Relaxed point defects in Bi2Ge2O7 (Fd-3m)

Each is one defect in a periodic cell, named by the atoms that it adds and removes. Nearby atoms may have rearranged, and its site needn't be the most stable one. Unless it was free, the lattice is the bulk crystal's, which may come from another functional.

Bi in place of one O atom (Bi17Ge16O55, charge +5), loosely relaxed in r2SCAN:
88
Lattice="0 10.1595 0 -10.1595 0 0 0 0 10.1595" pbc="T T T"
Ge -0.02 10.13 0.015
Bi -2.239 2.424 0.064
Bi -7.55 7.691 0.123
O -6.271 3.728 0.564
O -1.285 8.889 0.75
O -1.804 6.347 1.237
O -8.881 9.415 1.241
O -6.834 1.273 1.275
O -3.844 1.319 1.281
O -0.647 1.306 1.267
O -8.787 3.227 1.303
O -3.821 4.293 1.276
O -5.799 6.262 1.297
O -3.812 8.277 1.307
O -8.677 6.148 1.39
O -1.213 3.806 1.786
O -6.384 8.794 1.811
Bi -7.388 4.755 2.121
Bi -5.029 2.516 2.383
Ge -2.485 5.083 2.428
Ge -7.609 10.11 2.433
Bi -2.652 9.899 2.476
Ge -10.117 2.587 2.585
Bi -10.085 7.53 2.626
Ge -5.124 7.57 2.588
O -8.799 1.294 3.249
O -3.848 6.235 3.221
O -6.276 0.523 3.743
O -3.079 3.732 3.736
O -1.174 1.805 3.845
O -1.342 5.852 3.776
O -4.319 8.827 3.807
O -1.235 8.818 3.813
O -8.404 8.97 3.773
O -9.494 3.92 3.872
O -6.423 6.955 3.914
O -3.793 1.247 4.3
O -9.022 6.507 4.502
Bi -4.648 4.802 4.732
Bi -7.247 2.108 4.797
Bi -0.053 0.137 5.005
Bi -7.566 5.027 5.038
Ge -2.5 2.419 5.074
Ge -0.292 5.087 5.085
Ge -7.643 7.912 5.072
Ge -4.956 10.104 5.087
Bi -2.467 7.684 5.27
O -1.339 3.769 5.849
O -6.305 8.939 5.842
O -8.662 1.434 6.095
O -3.956 6.117 6.124
O -5.761 1.297 6.244
O -3.833 3.248 6.266
O -1.796 1.237 6.352
O -0.824 6.388 6.359
O -8.9 8.447 6.385
O -3.774 9.418 6.36
O -9.057 4.517 6.49
O -7.052 6.478 6.525
O -1.285 8.884 6.926
O -6.458 3.873 6.961
Bi -10.061 2.671 7.473
Bi -5.207 7.541 7.465
Ge -2.515 0.003 7.644
Ge -5.128 2.578 7.579
Ge -0.01 7.634 7.636
Bi -2.698 5.024 7.705
Bi -7.81 10.13 7.698
Ge -7.614 5.088 7.925
O -3.843 1.264 8.28
O -8.925 6.357 8.454
O -6.35 1.78 8.834
O -4.361 3.847 8.798
O -1.192 3.805 8.821
O -6.36 8.854 8.783
O -1.283 0.719 8.927
O -1.265 6.919 8.908
O -9.457 8.903 8.89
O -3.267 8.916 8.91
O -8.386 3.772 8.963
O -6.316 5.854 8.979
O -8.884 1.215 9.435
O -3.764 6.332 9.434
Bi -4.975 0.055 9.878
Ge -7.636 2.419 10.106
Ge -4.974 5.085 10.118
Bi -0.08 5.25 10.092
Ge -2.545 7.641 10.148

Bi in place of one O atom (Bi17Ge16O55, charge -1), loosely relaxed in r2SCAN:
88
Lattice="0 10.1595 0 -10.1595 0 0 0 0 10.1595" pbc="T T T"
Ge -7.755 2.883 -0.001
Bi -7.337 7.852 0.105
Bi -2.527 2.815 0.177
O -1.416 8.809 0.621
Bi -6.777 0.701 0.696
O -6.413 3.966 0.709
O -3.851 4.387 1.236
O -1.865 6.259 1.22
O -5.802 6.355 1.2
O -8.707 6.596 1.183
O -3.843 8.177 1.186
O -0.807 1.258 1.274
O -9.014 3.394 1.317
O -9.182 9.356 1.281
O -3.575 1.64 1.631
O -1.378 3.779 1.851
O -6.479 8.625 2.016
Bi -0.144 7.723 2.274
Ge -0.058 2.54 2.536
Ge -5.077 7.562 2.526
Bi -5.224 2.527 2.598
Ge -2.593 5.056 2.555
Bi -7.739 5.21 2.633
Bi -2.484 0.192 2.777
Ge -7.758 10.156 2.875
O -3.841 6.324 3.241
O -9.015 1.314 3.387
O -1.374 1.856 3.781
O -9.54 3.811 3.811
O -3.358 3.822 3.821
O -1.358 5.766 3.812
O -6.368 6.797 3.845
O -4.403 8.857 3.771
O -6.495 3.87 3.88
O -8.435 8.839 3.909
O -1.093 8.951 3.856
O -6.405 0.699 3.956
O -8.92 6.307 4.349
O -3.857 1.24 4.374
Bi -2.5 7.539 4.952
Ge -2.594 2.555 5.056
Bi -5.129 5.083 5.083
Ge -0.059 5.07 5.059
Ge -7.641 7.549 5.102
Ge -5.129 10.079 5.087
Bi -7.772 2.658 5.213
Bi -10.018 9.985 5.288
O -1.357 3.817 5.76
O -6.375 8.813 5.795
O -1.873 1.22 6.257
O -3.841 3.246 6.324
O -8.921 4.36 6.302
O -6.937 6.316 6.316
O -3.671 6.315 6.308
O -0.774 6.316 6.32
O -8.932 8.248 6.321
O -3.829 9.338 6.265
O -5.795 1.198 6.351
O -8.702 1.186 6.602
O -6.372 3.848 6.797
O -1.255 8.849 6.788
Ge -2.567 10.096 7.433
Bi -2.47 4.968 7.514
Ge -5.076 2.527 7.559
Ge -7.641 5.105 7.551
Bi -5.044 7.562 7.58
Ge -0.007 7.606 7.606
Bi -0.149 2.256 7.736
Bi -7.321 0.103 7.828
O -3.842 1.185 8.173
O -8.932 6.32 8.249
O -6.474 2.01 8.62
O -3.101 8.64 8.637
O -1.418 0.612 8.81
O -8.434 3.908 8.835
O -6.374 5.798 8.812
O -1.254 6.789 8.849
O -9.541 8.845 8.849
O -4.409 3.769 8.866
O -1.095 3.85 8.944
O -5.641 9.02 9.033
O -3.834 6.27 9.339
O -9.192 1.285 9.372
Bi -10.022 5.281 9.983
Ge -5.134 5.088 10.086
Ge -2.567 7.434 10.099
Bi -4.094 10.076 10.075
Ge -0.129 10.076 10.081

Bi in place of one O atom (Bi17Ge16O55, charge -3), loosely relaxed in r2SCAN:
88
Lattice="0 10.1595 0 -10.1595 0 0 0 0 10.1595" pbc="T T T"
Ge -5.032 5.143 0.027
Bi -5.293 9.562 0.124
Bi -0.144 4.894 0.239
O -6.422 4.08 0.54
O -1.345 8.905 0.718
O -3.69 0.705 0.76
O -9.181 3.237 1.2
O -9.002 9.322 1.222
O -0.826 1.238 1.265
O -3.731 4.53 1.319
O -8.745 6.112 1.275
O -1.779 6.409 1.329
O -5.707 6.315 1.409
O -3.742 8.232 1.41
Bi -6.526 1.663 1.622
O -1.35 3.872 1.933
O -6.377 8.681 1.981
Bi -2.478 9.983 2.315
Bi -7.227 4.953 2.359
Bi -3.982 2.612 2.544
Ge -0.131 2.552 2.583
Ge -2.511 5.24 2.621
Ge -7.783 9.884 2.607
Bi -10.016 7.393 2.74
Ge -5.082 7.551 2.71
O -9.217 1.114 3.222
O -5.504 3.82 3.408
O -3.754 6.408 3.409
O -9.547 3.797 3.839
O -1.178 8.802 3.755
O -1.352 1.86 3.908
O -1.203 5.873 3.851
O -8.429 8.772 3.884
O -4.367 8.909 3.891
O -6.336 6.873 3.956
O -6.481 0.584 4.116
O -3.045 4.003 4.05
Bi -7.449 2.624 4.38
O -3.846 1.374 4.502
O -8.898 6.341 4.453
Bi -0.095 0.197 5.003
Ge -5.061 0.034 5.136
Ge -10.138 5.076 5.103
Ge -2.538 2.571 5.246
Bi -5.149 4.99 5.228
Ge -7.63 7.594 5.197
Bi -2.631 7.748 5.155
O -8.815 1.686 5.79
O -1.226 3.819 5.91
O -6.352 8.877 5.885
O -5.697 1.251 6.436
O -1.818 1.293 6.414
O -3.831 3.318 6.42
O -8.938 4.469 6.426
O -0.775 6.341 6.385
O -6.927 6.389 6.434
O -3.892 6.437 6.432
O -8.938 8.333 6.362
O -3.784 9.463 6.351
O -1.315 8.886 6.895
O -6.31 3.938 7.018
Bi -7.561 0.267 7.229
Bi -10.025 2.702 7.382
Ge -5.122 2.594 7.649
Ge -7.62 5.145 7.639
Ge -0.048 7.641 7.574
Ge -2.554 10.121 7.635
Bi -2.484 5.216 7.695
Bi -5.19 7.67 7.793
O -3.8 1.309 8.267
O -8.912 6.405 8.337
O -6.539 1.873 8.641
O -6.865 9.009 8.596
O -1.232 3.714 8.797
O -8.469 3.898 8.846
O -1.356 0.689 8.905
O -6.338 5.927 8.892
O -1.321 6.87 8.87
O -9.632 8.807 8.945
O -3.194 8.828 8.853
O -4.382 3.79 8.968
O -9.028 1.199 9.324
O -3.78 6.346 9.469
Bi -2.628 2.278 9.874
Ge -7.842 2.527 9.863
Bi -7.948 7.642 9.948
Ge -0.066 10.153 10.146
Ge -2.511 7.611 10.154

Bi in place of one O atom (Bi17Ge16O55, charge +2, atomic moments summing to 0.8 μB), loosely relaxed in r2SCAN:
88
Lattice="0 10.1595 0 -10.1595 0 0 0 0 10.1595" pbc="T T T"
Ge -2.515 7.57 0.049
Ge -7.629 2.555 0.067
Bi -2.466 2.716 0.26
O -6.286 3.797 0.678
O -1.201 8.866 0.668
O -8.591 6.549 1.006
O -3.759 4.381 1.245
O -5.638 6.466 1.158
O -8.847 9.511 1.245
O -0.771 1.166 1.268
O -1.791 6.347 1.334
O -3.744 8.362 1.296
O -6.895 1.316 1.377
O -3.867 1.453 1.429
O -8.958 3.106 1.384
O -6.318 8.888 1.843
O -1.343 3.675 1.979
Bi -10.076 7.92 2.193
Ge -0.051 2.241 2.585
Bi -6.591 5.046 2.62
Bi -9.416 5.065 2.563
Ge -2.575 5.082 2.564
Ge -4.994 7.718 2.586
Ge -7.583 10.126 2.566
Bi -2.638 0.02 2.689
Bi -5.286 2.318 2.715
O -8.893 1.151 3.331
O -3.779 6.37 3.278
O -1.18 8.854 3.708
O -1.343 1.67 3.844
O -6.315 6.967 3.798
O -8.342 8.829 3.808
O -4.313 8.916 3.846
O -6.34 0.633 3.85
O -3.28 3.779 3.882
O -1.335 5.666 3.97
O -9.639 3.522 4.088
O -3.852 1.245 4.413
O -8.95 6.218 4.521
Bi -2.419 7.434 4.967
Ge -2.527 2.486 5.116
Bi -7.71 2.761 5.073
Bi -4.967 4.731 5.131
Ge -7.64 7.532 5.07
Bi -10.01 9.989 5.111
Ge -5.088 10.129 5.161
Ge -0.074 5.04 5.369
O -6.336 8.823 5.786
O -1.317 3.748 5.957
O -3.824 6.185 6.132
O -8.84 1.4 6.228
O -6.876 6.306 6.335
O -8.893 8.303 6.31
O -5.825 1.243 6.388
O -1.843 1.247 6.394
O -3.841 3.182 6.366
O -8.85 4.296 6.419
O -3.822 9.396 6.386
O -0.774 6.343 6.463
O -1.249 8.879 6.896
O -6.342 3.758 6.951
Bi -5.129 7.646 7.328
Bi -0.182 2.388 7.623
Ge -7.54 5.058 7.639
Ge -10.135 7.701 7.627
Ge -2.519 10.097 7.613
Bi -7.573 0.188 7.699
Ge -5.076 2.474 7.661
Bi -2.617 5.122 7.744
O -8.857 6.353 8.23
O -3.808 1.214 8.345
O -6.055 9.115 8.63
O -1.24 0.696 8.856
O -6.357 1.811 8.929
O -4.321 3.787 8.865
O -1.227 3.876 8.919
O -6.295 5.804 8.88
O -1.211 6.912 8.914
O -9.389 8.918 8.865
O -3.18 8.886 8.944
O -8.3 3.86 8.964
O -3.726 6.312 9.434
O -8.865 1.291 9.468
Bi -9.941 5.296 9.797
Bi -4.783 0.019 10.011
Ge -10.142 0.008 10.079
Ge -5.007 5.053 10.074
Bi -7.232 7.709 10.152

Bi in place of one O atom (Bi17Ge16O55, charge +4, atomic moments summing to 0.8 μB), loosely relaxed in r2SCAN:
88
Lattice="0 10.1595 0 -10.1595 0 0 0 0 10.1595" pbc="T T T"
Ge -7.645 2.548 0.062
Ge -2.496 7.548 0.065
Bi -2.472 2.684 0.228
O -6.328 3.824 0.691
O -1.184 8.844 0.693
O -8.342 6.365 1.22
O -5.647 6.385 1.231
O -8.816 9.514 1.234
O -0.768 1.158 1.257
O -3.838 4.314 1.269
O -3.75 8.33 1.29
O -6.884 1.332 1.363
O -8.957 3.14 1.408
O -1.841 6.297 1.388
O -3.869 1.473 1.476
O -6.308 8.884 1.799
O -1.388 3.659 1.994
Bi -10 7.986 2.246
Bi -9.876 5.073 2.536
Bi -6.916 5.183 2.5
Ge -0.004 2.188 2.573
Bi -5.315 2.395 2.636
Ge -2.718 5.068 2.559
Ge -5.006 7.706 2.573
Ge -7.53 10.134 2.564
Bi -2.634 0.04 2.731
O -8.861 1.132 3.333
O -3.865 6.321 3.323
O -1.094 8.876 3.742
O -6.296 0.654 3.818
O -1.312 1.662 3.845
O -6.356 6.958 3.754
O -8.34 8.832 3.793
O -4.305 8.892 3.843
O -3.286 3.783 3.885
O -9.622 3.554 4.045
O -1.353 5.645 3.989
O -3.825 1.243 4.4
O -8.93 6.176 4.472
Bi -2.404 7.488 5.019
Ge -2.525 2.487 5.123
Bi -7.7 2.862 5.056
Bi -4.956 4.793 5.06
Ge -7.649 7.524 5.071
Bi -9.966 10.024 5.135
Ge -5.075 10.131 5.135
Ge -0.052 5.054 5.402
O -6.336 8.826 5.78
O -1.289 3.743 5.968
O -3.811 6.162 6.125
O -8.701 1.506 6.167
O -3.843 3.217 6.346
O -6.855 6.308 6.321
O -8.907 8.286 6.293
O -5.798 1.235 6.388
O -1.838 1.251 6.395
O -8.83 4.304 6.423
O -3.806 9.384 6.367
O -0.773 6.353 6.47
O -6.333 3.759 6.925
O -1.259 8.875 6.887
Bi -5.129 7.65 7.338
Bi -0.163 2.375 7.611
Ge -7.494 5.063 7.631
Ge -10.145 7.706 7.628
Ge -2.527 10.102 7.613
Bi -7.487 0.244 7.666
Ge -5.054 2.487 7.651
Bi -2.619 5.104 7.762
O -8.826 6.364 8.23
O -3.798 1.219 8.351
O -6.08 9.087 8.687
O -1.245 0.697 8.853
O -6.362 1.827 8.913
O -4.317 3.78 8.877
O -1.146 3.865 8.932
O -6.287 5.823 8.882
O -1.202 6.885 8.927
O -9.391 8.886 8.889
O -3.172 8.872 8.945
O -8.298 3.866 8.95
O -8.871 1.292 9.463
O -3.718 6.29 9.458
Bi -9.874 5.267 9.765
Bi -4.749 10.123 10.036
Ge -10.155 0.003 10.064
Ge -5.021 5.054 10.083
Bi -7.352 7.746 10.111

Bi in place of one O atom (Bi17Ge16O55, charge -2, atomic moments summing to 0.8 μB), loosely relaxed in r2SCAN:
88
Lattice="0 10.1595 0 -10.1595 0 0 0 0 10.1595" pbc="T T T"
Ge -5.045 5.141 0.005
Bi -5.22 9.661 0.134
Bi -0.139 4.903 0.26
O -6.44 4.086 0.535
O -1.348 8.908 0.704
O -3.654 0.776 0.794
O -9.188 3.245 1.208
O -8.996 9.323 1.222
O -0.801 1.224 1.298
O -3.768 4.516 1.331
O -8.725 6.109 1.296
O -1.806 6.411 1.323
O -5.715 6.319 1.392
O -3.771 8.252 1.383
Bi -6.585 1.712 1.671
O -1.364 3.871 1.936
O -6.37 8.689 1.947
Bi -2.424 10.016 2.321
Bi -7.221 4.972 2.381
Bi -4.019 2.604 2.568
Ge -0.134 2.559 2.596
Ge -2.522 5.239 2.612
Ge -7.744 9.849 2.59
Bi -10.017 7.391 2.723
Ge -5.084 7.56 2.692
O -9.163 1.191 3.3
O -3.766 6.409 3.397
O -5.563 3.755 3.506
O -1.131 8.835 3.733
O -1.209 5.873 3.845
O -1.369 1.859 3.9
O -9.54 3.788 3.851
O -6.353 6.867 3.92
O -8.429 8.767 3.868
O -4.375 8.9 3.887
O -6.492 0.532 4.091
O -3.064 4.018 4.059
O -8.902 6.339 4.446
O -3.852 1.36 4.51
Bi -7.518 2.536 4.457
Bi -0.093 0.165 5.043
Ge -5.07 0.026 5.134
Ge -10.145 5.078 5.1
Bi -2.619 7.775 5.108
Ge -2.538 2.563 5.247
Bi -5.07 4.983 5.213
Ge -7.639 7.589 5.174
O -8.777 1.582 5.927
O -1.233 3.821 5.904
O -6.342 8.846 5.884
O -8.941 8.347 6.347
O -5.746 1.26 6.404
O -1.827 1.288 6.418
O -3.837 3.316 6.408
O -8.927 4.452 6.398
O -0.771 6.344 6.386
O -6.921 6.393 6.419
O -3.799 6.443 6.383
O -3.803 9.454 6.358
O -6.337 3.909 6.943
O -1.323 8.893 6.905
Bi -7.557 0.222 7.335
Bi -10.046 2.707 7.408
Ge -5.137 2.594 7.62
Ge -7.624 5.136 7.615
Ge -0.043 7.65 7.572
Ge -2.57 10.121 7.644
Bi -2.443 5.253 7.694
Bi -5.215 7.629 7.658
O -3.822 1.307 8.264
O -8.913 6.407 8.315
O -6.518 1.87 8.658
O -6.735 8.933 8.66
O -1.211 3.75 8.818
O -8.467 3.897 8.824
O -1.368 0.696 8.914
O -4.404 3.786 8.95
O -6.343 5.909 8.863
O -1.326 6.902 8.868
O -9.597 8.83 8.924
O -3.255 8.842 8.871
O -9.024 1.211 9.316
O -3.797 6.353 9.465
Bi -2.649 2.331 9.844
Ge -7.83 2.55 9.858
Bi -7.939 7.613 9.949
Ge -0.062 10.156 10.14
Ge -2.535 7.615 10.153

Bi in place of one Ge atom (Bi17Ge15O56, charge -1), loosely relaxed in r2SCAN:
88
Lattice="0 10.1595 0 -10.1595 0 0 0 0 10.1595" pbc="T T T"
Bi -10.147 0.014 0.014
Bi -10.153 5.058 0.009
Ge -5.08 5.081 0
Ge -2.583 7.578 0.047
Bi -5.078 10.148 0.017
O -6.346 3.812 0.727
O -1.439 8.721 0.96
O -6.928 1.24 1.242
O -8.922 3.231 1.24
O -3.819 1.269 1.266
O -3.849 4.351 1.292
O -8.897 6.337 1.263
O -5.81 6.311 1.293
O -1.859 6.271 1.261
O -3.891 8.301 1.257
O -0.982 1.45 1.448
O -8.712 9.177 1.449
O -1.254 3.898 1.861
O -6.263 8.906 1.861
Bi -5.101 2.536 2.523
Bi -7.626 5.081 2.54
Bi -2.579 0.022 2.589
Ge -0.051 2.586 2.586
Ge -2.552 5.079 2.552
Ge -5.078 7.609 2.552
Bi -0.015 7.569 2.566
Ge -7.576 10.108 2.586
O -8.92 1.24 3.231
O -3.807 6.353 3.287
O -6.348 0.728 3.813
O -9.433 3.812 3.813
O -6.352 3.811 3.813
O -3.288 3.807 3.806
O -6.354 6.873 3.805
O -1.266 8.893 3.809
O -1.258 1.858 3.894
O -1.294 5.81 3.851
O -8.3 8.907 3.898
O -4.35 8.867 3.851
O -8.867 6.31 4.35
O -3.849 1.292 4.35
Ge -5.081 0 5.08
Bi -7.631 2.532 5.06
Ge -2.552 2.552 5.082
Bi -5.076 5.071 5.086
Ge 0 5.081 5.08
Ge -7.608 7.609 5.082
Bi -2.536 7.633 5.089
Bi -10.148 10.144 5.08
O -1.292 3.851 5.81
O -6.309 8.868 5.812
O -8.892 1.266 6.339
O -5.809 1.293 6.311
O -1.858 1.259 6.272
O -8.868 4.35 6.311
O -0.725 6.348 6.348
O -3.805 6.353 6.348
O -8.903 8.301 6.271
O -3.812 9.435 6.347
O -3.809 3.289 6.353
O -6.871 6.352 6.354
O -6.354 3.806 6.874
O -1.244 8.915 6.923
Bi -7.574 0.012 7.579
Ge -2.582 0.046 7.576
Ge -5.079 2.552 7.608
Bi -0.009 2.578 7.567
Ge -7.609 5.081 7.607
Bi -2.52 5.109 7.635
Ge -10.114 7.577 7.579
Bi -5.063 7.63 7.627
O -3.887 1.26 8.301
O -8.9 6.271 8.301
O -1.439 0.958 8.721
O -9.2 8.721 8.722
O -6.264 1.858 8.903
O -1.269 3.806 8.894
O -8.3 3.897 8.904
O -4.351 3.85 8.868
O -6.31 5.81 8.867
O -1.246 6.921 8.912
O -6.351 8.89 8.899
O -3.239 8.916 8.913
O -8.712 1.449 9.177
O -3.812 6.347 9.434
Ge -7.574 2.585 10.108
Bi -2.598 2.574 10.143
Bi -7.592 7.565 10.152

Ge in place of one O atom (Bi16Ge17O55, charge +2), loosely relaxed in r2SCAN:
88
Lattice="0 10.1595 0 -10.1595 0 0 0 0 10.1595" pbc="T T T"
Bi -5.066 0.044 0.03
Ge -5.117 5.043 0.004
Bi -10.114 5.095 0.031
O -6.401 3.759 0.643
O -1.286 8.874 0.703
O -7.04 1.232 1.242
O -8.928 3.12 1.242
O -0.805 1.258 1.258
O -3.851 4.367 1.328
O -5.792 6.308 1.328
O -1.816 6.352 1.252
O -3.807 8.344 1.252
O -8.901 9.354 1.258
O -3.911 1.425 1.42
O -8.733 6.248 1.42
O -1.344 3.826 1.772
O -6.334 8.815 1.773
Ge -7.684 2.475 2.496
Ge -2.529 5.143 2.531
Ge -5.016 7.631 2.531
Bi -0.035 7.576 2.512
Bi -2.582 10.124 2.512
Ge -0.248 2.557 2.553
Ge -7.602 9.911 2.553
Bi -4.864 2.807 2.793
Bi -7.352 5.296 2.793
O -8.937 1.223 3.125
O -3.811 6.349 3.271
O -6.406 0.63 3.762
O -1.339 1.772 3.829
O -9.529 3.753 3.762
O -1.246 5.816 3.789
O -8.387 8.82 3.829
O -4.344 8.913 3.789
O -1.171 8.988 3.779
O -3.165 3.854 3.854
O -6.305 6.995 3.854
O -3.857 1.329 4.369
O -8.83 6.302 4.369
Ge -5.117 0.002 5.042
Ge -10.158 5.042 5.042
Bi -10.097 0.062 5.061
Ge -2.534 2.527 5.147
Bi -5.047 5.113 5.062
Ge -7.633 7.625 5.147
Bi -2.471 7.688 5.131
Bi -7.354 2.805 5.314
O -1.247 3.787 5.82
O -6.372 8.912 5.82
O -8.72 1.439 6.233
O -5.797 1.324 6.314
O -8.836 4.363 6.314
O -0.706 6.334 6.333
O -3.825 9.453 6.333
O -1.812 1.249 6.356
O -3.811 3.27 6.354
O -6.89 6.349 6.354
O -8.911 8.348 6.356
O -3.664 6.496 6.482
O -1.284 8.875 6.876
O -6.31 3.849 7.006
Ge -5.019 2.532 7.634
Bi -0.026 2.514 7.574
Ge -7.628 5.141 7.634
Ge -0.02 7.611 7.613
Bi -7.645 10.132 7.575
Ge -2.548 10.14 7.613
Bi -2.499 5.106 7.666
Bi -5.055 7.662 7.667
O -3.809 1.249 8.348
O -8.91 6.351 8.348
O -6.333 1.772 8.828
O -8.387 3.827 8.828
O -1.286 0.701 8.876
O -4.343 3.787 8.917
O -6.372 5.816 8.917
O -1.279 6.868 8.881
O -9.459 8.873 8.876
O -3.292 8.88 8.881
O -1.179 3.795 8.965
O -6.365 8.979 8.965
O -8.904 1.256 9.359
O -3.828 6.331 9.453
Ge -7.609 2.551 9.925
Bi -2.568 2.518 10.13
Bi -7.641 7.591 10.13
Ge -2.55 7.609 10.139
Ge -0.021 10.138 10.139

Ge in place of one O atom (Bi16Ge17O55, charge +4), loosely relaxed in r2SCAN:
88
Lattice="0 10.1595 0 -10.1595 0 0 0 0 10.1595" pbc="T T T"
Ge -7.617 2.546 0
Bi -10.011 4.929 0.024
Bi -7.549 7.455 0.038
Ge -2.546 7.616 0.007
Ge -0.028 10.153 0
O -6.246 3.734 0.649
O -1.261 8.857 0.711
O -5.706 6.34 1.213
O -3.857 8.391 1.235
O -6.96 1.288 1.323
O -0.732 1.271 1.262
O -8.876 3.26 1.316
O -3.813 4.474 1.319
O -1.784 6.373 1.304
O -8.95 9.43 1.29
O -3.984 1.382 1.415
O -8.734 6.127 1.495
O -1.212 3.786 1.776
O -6.39 8.945 1.779
Bi -0.095 7.697 2.342
Bi -5.418 2.383 2.491
Ge -7.712 10.116 2.522
Ge -0.02 2.487 2.558
Ge -2.325 5.035 2.551
Ge -5.064 5.176 2.552
Ge -5.109 7.884 2.588
Bi -2.57 0.173 2.743
Bi -7.882 4.939 2.942
O -3.83 6.441 3.157
O -8.87 1.296 3.3
O -6.371 6.988 3.722
O -6.406 0.645 3.847
O -1.323 1.82 3.789
O -3.195 3.906 3.832
O -1.296 8.817 3.833
O -8.389 8.892 3.84
O -4.326 8.993 3.825
O -9.57 3.799 3.852
O -1.256 5.843 3.859
O -3.835 1.293 4.363
O -8.865 6.278 4.42
Bi -7.493 2.33 5.003
Ge -5.062 0.001 5.138
Ge -2.564 2.571 5.065
Bi -2.509 7.464 5.07
Ge -7.605 7.613 5.054
Ge -0.041 5.089 5.168
Bi -10.071 9.935 5.16
Bi -5.223 4.714 5.345
O -1.283 3.792 5.839
O -6.318 8.842 5.791
O -8.745 1.34 6.22
O -3.995 6.118 6.208
O -5.838 1.297 6.31
O -3.891 3.216 6.328
O -6.901 6.312 6.339
O -8.914 8.303 6.327
O -1.851 1.306 6.369
O -8.942 4.349 6.398
O -0.757 6.378 6.361
O -3.835 9.443 6.383
O -1.272 8.892 6.897
O -6.395 3.773 7.017
Bi -0.131 2.582 7.403
Bi -5.196 7.671 7.395
Ge -7.693 5.076 7.635
Ge -2.535 10.148 7.604
Ge -5.091 2.47 7.674
Ge -0.008 7.629 7.658
Bi -2.545 5.22 7.787
Bi -7.727 0.082 7.874
O -3.818 1.245 8.354
O -8.895 6.368 8.37
O -4.314 3.789 8.835
O -1.312 0.726 8.924
O -6.392 1.771 8.882
O -1.273 3.761 8.898
O -6.392 5.814 8.877
O -1.301 6.907 8.879
O -6.382 8.811 8.917
O -9.453 8.911 8.889
O -3.255 8.899 8.91
O -8.361 3.833 8.952
O -3.775 6.307 9.414
O -8.87 1.241 9.484
Ge -5.087 5.034 9.961
Bi -2.474 2.403 10.135
Bi -4.92 10.014 10.097

Ge in place of one O atom (Bi16Ge17O55, charge +6), loosely relaxed in r2SCAN:
88
Lattice="0 10.1595 0 -10.1595 0 0 0 0 10.1595" pbc="T T T"
Ge -2.523 7.557 0.027
Ge -0.07 10.114 0.04
Bi -0.052 5.017 0.123
O -6.323 3.702 0.569
O -1.302 8.816 0.77
O -5.815 6.246 0.911
O -0.74 1.277 1.278
O -7.034 1.352 1.324
O -8.895 3.295 1.329
O -1.758 6.249 1.275
O -3.948 8.327 1.298
O -9.016 9.457 1.347
O -4.082 1.32 1.392
O -8.788 6.169 1.501
O -4.039 4.425 1.591
O -6.504 9.072 1.726
O -1.243 3.755 1.829
Bi -5.454 2.5 2.332
Ge -4.865 5.828 2.327
Ge -7.765 0.03 2.544
Bi -0.024 7.767 2.454
Ge -10.158 2.483 2.554
Ge -5.195 8.349 2.621
Ge -2.254 4.986 2.72
Bi -2.564 0.232 2.759
Bi -7.899 4.905 2.835
O -3.453 6.333 3.242
O -8.888 1.301 3.342
O -5.958 6.857 3.387
O -6.382 0.669 3.838
O -1.243 1.788 3.846
O -9.509 3.822 3.822
O -8.361 8.833 3.816
O -1.132 5.836 3.92
O -1.345 8.878 3.888
O -4.266 9.075 3.908
O -3.085 3.847 3.982
O -3.777 1.312 4.421
O -8.78 6.283 4.392
Bi -7.459 2.345 4.965
Ge -5.032 0.074 5.18
Ge -2.469 2.513 5.155
Bi -5 4.539 5.2
Ge -10.146 5.074 5.182
Bi -2.407 7.447 5.164
Ge -7.793 7.684 5.211
Bi -0.082 10.118 5.245
O -6.321 8.798 5.697
O -1.191 3.754 5.885
O -4.012 6.044 6.137
O -8.741 1.405 6.224
O -5.86 1.289 6.328
O -6.942 6.362 6.273
O -1.797 1.222 6.397
O -3.833 3.163 6.387
O -8.899 4.337 6.372
O -0.698 6.369 6.38
O -8.982 8.378 6.41
O -3.869 9.444 6.433
O -6.321 3.794 6.916
O -1.298 8.862 6.945
Bi -5.249 7.597 7.281
Bi -10.12 2.693 7.52
Ge -7.668 5.061 7.564
Ge -2.556 10.097 7.642
Ge -5.123 2.457 7.674
Ge -0.035 7.608 7.691
Bi -2.601 5.164 7.801
Bi -7.766 0.088 7.854
O -8.887 6.365 8.339
O -3.831 1.218 8.367
O -6.414 5.795 8.733
O -4.331 3.739 8.848
O -6.418 8.757 8.819
O -6.418 1.743 8.86
O -8.379 3.79 8.86
O -1.342 3.75 8.947
O -1.29 6.852 8.906
O -1.353 0.671 8.975
O -3.262 8.841 8.963
O -9.476 8.868 8.951
O -8.924 1.222 9.486
O -3.743 6.19 9.473
Ge -5.207 4.979 9.851
Bi -7.693 7.443 10.017
Bi -4.956 9.991 9.988
Bi -2.471 2.291 10.1
Ge -7.693 2.538 10.122
